Relaxed structures from a DFT study of cyclo[CH(SiI3)CHCHCHCH] adsorbed on Si-terminated IrSi(011) (axes b < a < c)

They can include metastable forms and reference structures, such as a clean host or a free molecule. Learned potentials proposed many of the starting structures, and made any amorphous part.

A slab (C5H5I3Ir48Si49), relaxed in rev-vdW-DF2 with the first 48 atoms held:
110
Lattice="13.176 0 0 -5.5698 11.9409 0 0 0 27.5" pbc="T T F"
Si 6.923 2.416 6
Si -0.296 2.818 6
Si 2.237 5.401 6
Si 8.194 5.803 6
Si -2.449 8.386 6
Si 3.507 8.788 6
Si 6.04 11.371 6
Si -1.179 11.774 6
Ir 0.398 0.6 6.788
Ir 4.62 2.107 6.788
Ir 8.888 3.585 6.788
Ir -0.066 5.092 6.788
Ir 4.201 6.571 6.788
Ir 8.423 8.078 6.788
Ir -0.485 9.556 6.788
Ir 3.737 11.063 6.788
Ir 6.696 0.194 7.05
Ir 10.963 1.672 7.05
Ir 2.009 3.179 7.05
Ir 6.277 4.657 7.05
Ir -2.677 6.164 7.05
Ir 1.59 7.643 7.05
Ir 5.812 9.15 7.05
Ir -3.096 10.628 7.05
Si 2.703 0.961 7.837
Si 8.66 1.364 7.837
Si 11.193 3.947 7.837
Si 3.973 4.349 7.837
Si 6.506 6.932 7.837
Si -0.713 7.334 7.837
Si 1.82 9.917 7.837
Si 7.777 10.319 7.837
Si 12.434 0.724 8.916
Si 5.215 1.126 8.916
Si 7.747 3.709 8.916
Si 0.528 4.111 8.916
Si 3.061 6.694 8.916
Si 9.018 7.096 8.916
Si -1.625 9.68 8.916
Si 4.331 10.082 8.916
Ir 10.131 0.415 9.704
Ir 1.222 1.894 9.704
Ir 5.444 3.401 9.704
Ir 9.712 4.879 9.704
Ir 0.758 6.386 9.704
Ir 5.025 7.864 9.704
Ir -3.929 9.371 9.704
Ir 0.339 10.849 9.704
Ir 7.521 1.51 9.879
Ir -1.38 2.975 9.911
Ir 2.839 4.494 9.912
Ir 7.114 5.961 9.907
Ir -1.847 7.476 9.915
Ir 2.42 8.925 9.897
Ir 6.641 10.467 9.905
Ir -2.259 11.931 9.912
Si 3.51 2.274 10.734
Si 4.823 5.633 10.745
Si 7.321 8.243 10.737
Si 2.646 11.221 10.68
Si -4.561 11.612 10.741
Si 9.511 2.635 10.758
Si -1.177 5.258 10.753
Si 0.129 8.624 10.761
Si 0.091 2.158 11.887
Si 6.135 2.52 11.861
Si 8.61 5.141 11.889
Si 1.448 5.495 11.891
Si 3.904 8.095 11.869
Si -3.222 8.472 11.889
Si -0.754 11.075 11.915
Si 5.203 11.493 11.929
Ir 6.863 0.293 12.424
Ir 5.959 9.251 12.546
Ir 10.965 1.859 12.617
Ir 2.164 3.274 12.583
Ir 6.302 4.855 12.593
Ir -2.52 6.263 12.614
Ir 1.592 7.837 12.581
Ir -3.083 10.822 12.577
Ir 3.282 10.276 12.695
Ir 4.208 1.349 12.791
Ir 8.355 2.875 12.792
Ir -0.485 4.344 12.815
Ir 3.689 5.873 12.81
Ir 8.004 7.332 12.81
Ir -0.994 8.875 12.814
Ir 7.474 11.847 12.803
Si 1.857 1.066 13.401
Si 4.416 3.634 13.409
Si 10.343 4.033 13.424
Si -0.264 6.631 13.435
Si 5.669 7.046 13.409
Si 8.211 9.617 13.397
Si 9.035 0.641 13.608
Si 1.001 10.038 13.619
H 6.645 0.569 14.784
C 8.712 0.213 15.485
C 1.325 10.447 15.506
C 7.168 0.03 15.621
C 2.676 9.839 15.73
C 3.665 10.765 15.697
H 2.831 8.764 15.838
H 4.729 10.544 15.791
H 9.154 0.972 16.151
H 0.524 10.058 16.153
I 6.769 3.341 16.492
I 3.937 0.509 16.86
Si 6.365 0.951 17.039
I 7.218 0.372 19.268

A slab (C5H5I3Ir48Si49), relaxed in rev-vdW-DF2 with the first 48 atoms held:
110
Lattice="13.176 0 0 -5.5698 11.9409 0 0 0 27.5" pbc="T T F"
Si 6.923 2.416 6
Si -0.296 2.818 6
Si 2.237 5.401 6
Si 8.194 5.803 6
Si -2.449 8.386 6
Si 3.507 8.788 6
Si 6.04 11.371 6
Si -1.179 11.774 6
Ir 0.398 0.6 6.788
Ir 4.62 2.107 6.788
Ir 8.888 3.585 6.788
Ir -0.066 5.092 6.788
Ir 4.201 6.571 6.788
Ir 8.423 8.078 6.788
Ir -0.485 9.556 6.788
Ir 3.737 11.063 6.788
Ir 6.696 0.194 7.05
Ir 10.963 1.672 7.05
Ir 2.009 3.179 7.05
Ir 6.277 4.657 7.05
Ir -2.677 6.164 7.05
Ir 1.59 7.643 7.05
Ir 5.812 9.15 7.05
Ir -3.096 10.628 7.05
Si 2.703 0.961 7.837
Si 8.66 1.364 7.837
Si 11.193 3.947 7.837
Si 3.973 4.349 7.837
Si 6.506 6.932 7.837
Si -0.713 7.334 7.837
Si 1.82 9.917 7.837
Si 7.777 10.319 7.837
Si 12.434 0.724 8.916
Si 5.215 1.126 8.916
Si 7.747 3.709 8.916
Si 0.528 4.111 8.916
Si 3.061 6.694 8.916
Si 9.018 7.096 8.916
Si -1.625 9.68 8.916
Si 4.331 10.082 8.916
Ir 10.131 0.415 9.704
Ir 1.222 1.894 9.704
Ir 5.444 3.401 9.704
Ir 9.712 4.879 9.704
Ir 0.758 6.386 9.704
Ir 5.025 7.864 9.704
Ir -3.929 9.371 9.704
Ir 0.339 10.849 9.704
Ir 7.523 1.502 9.905
Ir -1.377 2.979 9.915
Ir 2.835 4.484 9.909
Ir 7.116 5.959 9.911
Ir -1.843 7.486 9.937
Ir 2.434 8.948 9.883
Ir 6.636 10.456 9.905
Ir -2.257 11.927 9.9
Si 3.517 2.262 10.728
Si 9.506 2.646 10.745
Si 4.821 5.627 10.726
Si 7.309 8.238 10.73
Si 0.129 8.647 10.715
Si 2.62 11.226 10.723
Si -4.566 11.615 10.725
Si -1.179 5.254 10.76
Si 0.087 2.126 11.885
Si 6.137 2.454 11.88
Si 8.599 5.091 11.888
Si 1.412 5.446 11.898
Si 3.904 8.064 11.855
Si -3.282 8.407 11.864
Si -0.759 10.998 11.918
Si 5.25 11.443 11.882
Ir 1.578 7.798 12.432
Ir -3.119 10.773 12.521
Ir 6.84 0.223 12.555
Ir 10.962 1.83 12.602
Ir 2.164 3.235 12.566
Ir 6.278 4.802 12.57
Ir -2.542 6.191 12.585
Ir 5.95 9.212 12.567
Ir 3.315 10.242 12.745
Ir 4.198 1.288 12.774
Ir 8.36 2.848 12.796
Ir -0.491 4.311 12.803
Ir 3.666 5.829 12.776
Ir 7.979 7.282 12.791
Ir -1.095 8.746 12.78
Ir 7.475 11.82 12.795
Si 9.068 0.589 13.402
Si 1.861 1.026 13.388
Si 4.407 3.582 13.399
Si 10.337 4.016 13.444
Si 5.639 6.994 13.408
Si 8.191 9.575 13.402
Si -0.211 6.58 13.613
Si 1.06 9.912 13.556
C -1.013 9.419 15.038
H -1.691 10.273 15.08
H -2.478 7.784 15.246
H 1.819 7.813 15.236
C -1.435 8.096 15.182
C 0.463 9.561 15.341
C -0.278 7.177 15.454
C 0.905 8.129 15.782
H 0.689 10.361 16.064
H -0.479 6.379 16.182
Si 1.468 8.069 17.576
I 3.395 9.597 17.764
I 2.175 5.76 18.065
I -0.345 8.758 19.093

A slab (C5H5I3Ir48Si49), relaxed in rev-vdW-DF2 with the first 48 atoms held:
110
Lattice="13.176 0 0 -5.5698 11.9409 0 0 0 27.5" pbc="T T F"
Si 6.923 2.416 6
Si -0.296 2.818 6
Si 2.237 5.401 6
Si 8.194 5.803 6
Si -2.449 8.386 6
Si 3.507 8.788 6
Si 6.04 11.371 6
Si -1.179 11.774 6
Ir 0.398 0.6 6.788
Ir 4.62 2.107 6.788
Ir 8.888 3.585 6.788
Ir -0.066 5.092 6.788
Ir 4.201 6.571 6.788
Ir 8.423 8.078 6.788
Ir -0.485 9.556 6.788
Ir 3.737 11.063 6.788
Ir 6.696 0.194 7.05
Ir 10.963 1.672 7.05
Ir 2.009 3.179 7.05
Ir 6.277 4.657 7.05
Ir -2.677 6.164 7.05
Ir 1.59 7.643 7.05
Ir 5.812 9.15 7.05
Ir -3.096 10.628 7.05
Si 2.703 0.961 7.837
Si 8.66 1.364 7.837
Si 11.193 3.947 7.837
Si 3.973 4.349 7.837
Si 6.506 6.932 7.837
Si -0.713 7.334 7.837
Si 1.82 9.917 7.837
Si 7.777 10.319 7.837
Si 12.434 0.724 8.916
Si 5.215 1.126 8.916
Si 7.747 3.709 8.916
Si 0.528 4.111 8.916
Si 3.061 6.694 8.916
Si 9.018 7.096 8.916
Si -1.625 9.68 8.916
Si 4.331 10.082 8.916
Ir 10.131 0.415 9.704
Ir 1.222 1.894 9.704
Ir 5.444 3.401 9.704
Ir 9.712 4.879 9.704
Ir 0.758 6.386 9.704
Ir 5.025 7.864 9.704
Ir -3.929 9.371 9.704
Ir 0.339 10.849 9.704
Ir 7.524 1.511 9.905
Ir -1.375 2.976 9.912
Ir 2.835 4.496 9.879
Ir 7.11 5.96 9.912
Ir -1.847 7.479 9.912
Ir 2.428 8.947 9.907
Ir 6.643 10.461 9.915
Ir -2.267 11.911 9.897
Si 3.53 2.265 10.68
Si 9.499 2.656 10.741
Si -1.176 5.259 10.734
Si 0.137 8.619 10.746
Si 2.634 11.229 10.738
Si 4.825 5.62 10.759
Si 7.313 8.243 10.754
Si -4.558 11.61 10.761
Si 0.131 2.12 11.916
Si 6.088 2.539 11.928
Si 8.582 5.145 11.887
Si 1.45 5.507 11.861
Si 3.925 8.127 11.889
Si -3.237 8.481 11.891
Si -0.781 11.081 11.869
Si 5.269 11.458 11.889
Ir 2.178 3.279 12.425
Ir 6.843 0.297 12.547
Ir 10.978 1.867 12.578
Ir 6.28 4.845 12.62
Ir -2.521 6.26 12.584
Ir 1.617 7.841 12.594
Ir 5.971 9.25 12.615
Ir -3.092 10.823 12.58
Ir 4.167 1.322 12.695
Ir 8.358 2.893 12.805
Ir -0.478 4.335 12.792
Ir 3.669 5.862 12.793
Ir 8.006 7.331 12.816
Ir -0.996 8.859 12.811
Ir 3.318 10.319 12.811
Ir 7.497 11.861 12.814
Si 9.096 0.662 13.398
Si 10.348 4.052 13.401
Si -0.269 6.62 13.41
Si 5.657 7.02 13.425
Si 8.227 9.617 13.435
Si 0.984 10.032 13.409
Si 1.888 1.08 13.619
Si 4.35 3.627 13.609
H 1.961 3.545 14.783
C 2.219 1.484 15.505
C 4.028 3.199 15.486
C 2.485 3.009 15.621
C 3.574 0.881 15.727
C 4.557 1.812 15.699
H 5.623 1.597 15.794
H -1.837 11.748 15.834
H 1.422 1.09 16.155
H 4.465 3.96 16.152
I 2.06 6.318 16.487
I -0.75 3.466 16.857
Si 1.674 3.926 17.038
I 2.529 3.357 19.269

A slab (C5H5I3Ir48Si49), relaxed in rev-vdW-DF2 with the first 48 atoms held:
110
Lattice="13.176 0 0 -5.5698 11.9409 0 0 0 27.5" pbc="T T F"
Si 6.923 2.416 6
Si -0.296 2.818 6
Si 2.237 5.401 6
Si 8.194 5.803 6
Si -2.449 8.386 6
Si 3.507 8.788 6
Si 6.04 11.371 6
Si -1.179 11.774 6
Ir 0.398 0.6 6.788
Ir 4.62 2.107 6.788
Ir 8.888 3.585 6.788
Ir -0.066 5.092 6.788
Ir 4.201 6.571 6.788
Ir 8.423 8.078 6.788
Ir -0.485 9.556 6.788
Ir 3.737 11.063 6.788
Ir 6.696 0.194 7.05
Ir 10.963 1.672 7.05
Ir 2.009 3.179 7.05
Ir 6.277 4.657 7.05
Ir -2.677 6.164 7.05
Ir 1.59 7.643 7.05
Ir 5.812 9.15 7.05
Ir -3.096 10.628 7.05
Si 2.703 0.961 7.837
Si 8.66 1.364 7.837
Si 11.193 3.947 7.837
Si 3.973 4.349 7.837
Si 6.506 6.932 7.837
Si -0.713 7.334 7.837
Si 1.82 9.917 7.837
Si 7.777 10.319 7.837
Si 12.434 0.724 8.916
Si 5.215 1.126 8.916
Si 7.747 3.709 8.916
Si 0.528 4.111 8.916
Si 3.061 6.694 8.916
Si 9.018 7.096 8.916
Si -1.625 9.68 8.916
Si 4.331 10.082 8.916
Ir 10.131 0.415 9.704
Ir 1.222 1.894 9.704
Ir 5.444 3.401 9.704
Ir 9.712 4.879 9.704
Ir 0.758 6.386 9.704
Ir 5.025 7.864 9.704
Ir -3.929 9.371 9.704
Ir 0.339 10.849 9.704
Ir 7.526 1.505 9.907
Ir 2.836 4.491 9.912
Ir 7.116 5.963 9.909
Ir -1.85 7.482 9.909
Ir 2.425 8.948 9.911
Ir 6.637 10.471 9.909
Ir -2.259 11.934 9.912
Ir -1.374 2.973 9.973
Si 3.502 2.278 10.746
Si 9.539 2.633 10.742
Si -1.205 5.291 10.735
Si 4.812 5.643 10.741
Si 7.313 8.249 10.734
Si 2.634 11.231 10.742
Si -4.547 11.605 10.729
Si 0.134 8.622 10.757
Si 0.124 2.152 11.862
Si 6.111 2.498 11.864
Si 8.625 5.128 11.891
Si 1.448 5.502 11.892
Si 3.901 8.131 11.886
Si -3.231 8.475 11.884
Si -0.792 11.092 11.887
Si 5.21 11.531 11.922
Ir 6.82 0.281 12.538
Ir 2.155 3.288 12.604
Ir 6.3 4.837 12.56
Ir -2.538 6.27 12.602
Ir 1.609 7.837 12.609
Ir 5.952 9.268 12.565
Ir -3.082 10.806 12.598
Ir 8.358 2.86 12.695
Ir -0.512 4.35 12.741
Ir 4.189 1.358 12.807
Ir 11.068 1.873 12.773
Ir 3.692 5.878 12.809
Ir 7.989 7.32 12.798
Ir -0.999 8.855 12.816
Ir 3.313 10.338 12.797
Ir 7.508 11.833 12.779
Si 1.864 1.063 13.412
Si 4.416 3.643 13.413
Si -0.285 6.604 13.426
Si 5.666 7.045 13.397
Si 8.21 9.594 13.407
Si 0.975 10.03 13.421
Si 8.957 0.684 13.62
Si 10.261 4.092 13.613
H 11.642 0.231 15.045
C 11.004 1.115 14.984
C 11.499 2.431 15.005
H -0.614 2.668 15.085
C 9.554 1.056 15.398
H 8.271 2.875 15.421
C 10.422 3.415 15.413
C 9.227 2.516 15.854
H 9.338 0.273 16.14
H 10.759 4.154 16.157
Si 8.927 2.602 17.716
I 7.004 1.16 18.254
I 8.424 4.938 18.308
I 10.941 1.83 18.909

A slab (C5H5I3Ir48Si49), relaxed in rev-vdW-DF2 with the first 48 atoms held:
110
Lattice="13.176 0 0 -5.5698 11.9409 0 0 0 27.5" pbc="T T F"
Si 6.923 2.416 6
Si -0.296 2.818 6
Si 2.237 5.401 6
Si 8.194 5.803 6
Si -2.449 8.386 6
Si 3.507 8.788 6
Si 6.04 11.371 6
Si -1.179 11.774 6
Ir 0.398 0.6 6.788
Ir 4.62 2.107 6.788
Ir 8.888 3.585 6.788
Ir -0.066 5.092 6.788
Ir 4.201 6.571 6.788
Ir 8.423 8.078 6.788
Ir -0.485 9.556 6.788
Ir 3.737 11.063 6.788
Ir 6.696 0.194 7.05
Ir 10.963 1.672 7.05
Ir 2.009 3.179 7.05
Ir 6.277 4.657 7.05
Ir -2.677 6.164 7.05
Ir 1.59 7.643 7.05
Ir 5.812 9.15 7.05
Ir -3.096 10.628 7.05
Si 2.703 0.961 7.837
Si 8.66 1.364 7.837
Si 11.193 3.947 7.837
Si 3.973 4.349 7.837
Si 6.506 6.932 7.837
Si -0.713 7.334 7.837
Si 1.82 9.917 7.837
Si 7.777 10.319 7.837
Si 12.434 0.724 8.916
Si 5.215 1.126 8.916
Si 7.747 3.709 8.916
Si 0.528 4.111 8.916
Si 3.061 6.694 8.916
Si 9.018 7.096 8.916
Si -1.625 9.68 8.916
Si 4.331 10.082 8.916
Ir 10.131 0.415 9.704
Ir 1.222 1.894 9.704
Ir 5.444 3.401 9.704
Ir 9.712 4.879 9.704
Ir 0.758 6.386 9.704
Ir 5.025 7.864 9.704
Ir -3.929 9.371 9.704
Ir 0.339 10.849 9.704
Ir 7.523 1.502 9.905
Ir -1.378 2.978 9.914
Ir 2.835 4.484 9.909
Ir 7.116 5.959 9.911
Ir -1.844 7.486 9.937
Ir 2.434 8.947 9.882
Ir 6.636 10.456 9.905
Ir -2.257 11.927 9.9
Si 3.517 2.262 10.728
Si 9.505 2.646 10.744
Si 4.821 5.627 10.725
Si 7.309 8.237 10.73
Si 0.129 8.646 10.714
Si 2.62 11.225 10.722
Si -4.566 11.614 10.724
Si -1.179 5.254 10.76
Si 0.086 2.125 11.885
Si 6.136 2.453 11.88
Si 8.598 5.09 11.888
Si 1.411 5.445 11.897
Si 3.903 8.062 11.854
Si -3.282 8.406 11.864
Si -0.76 10.996 11.918
Si 5.249 11.441 11.882
Ir 1.577 7.797 12.431
Ir -3.119 10.772 12.521
Ir 6.839 0.222 12.553
Ir 10.961 1.828 12.6
Ir 2.163 3.234 12.565
Ir 6.277 4.801 12.57
Ir -2.543 6.189 12.585
Ir 5.95 9.211 12.565
Ir 3.314 10.241 12.744
Ir 4.197 1.286 12.774
Ir 8.359 2.847 12.796
Ir -0.492 4.309 12.802
Ir 3.665 5.828 12.775
Ir 7.978 7.281 12.79
Ir -1.095 8.745 12.78
Ir 7.474 11.818 12.793
Si 9.067 0.587 13.402
Si 1.86 1.025 13.388
Si 4.406 3.581 13.399
Si 10.336 4.014 13.443
Si 5.638 6.993 13.408
Si 8.19 9.573 13.401
Si -0.213 6.578 13.612
Si 1.058 9.912 13.555
C -1.014 9.414 15.041
H -1.693 10.267 15.082
H 1.818 7.811 15.214
C -1.434 8.091 15.188
H -2.476 7.776 15.25
C 0.464 9.559 15.34
C -0.275 7.173 15.454
C 0.91 8.126 15.773
H 0.689 10.356 16.065
H -0.471 6.374 16.182
Si 1.503 8.06 17.557
I 3.435 9.587 17.708
I 2.219 5.75 18.024
I -0.279 8.746 19.111
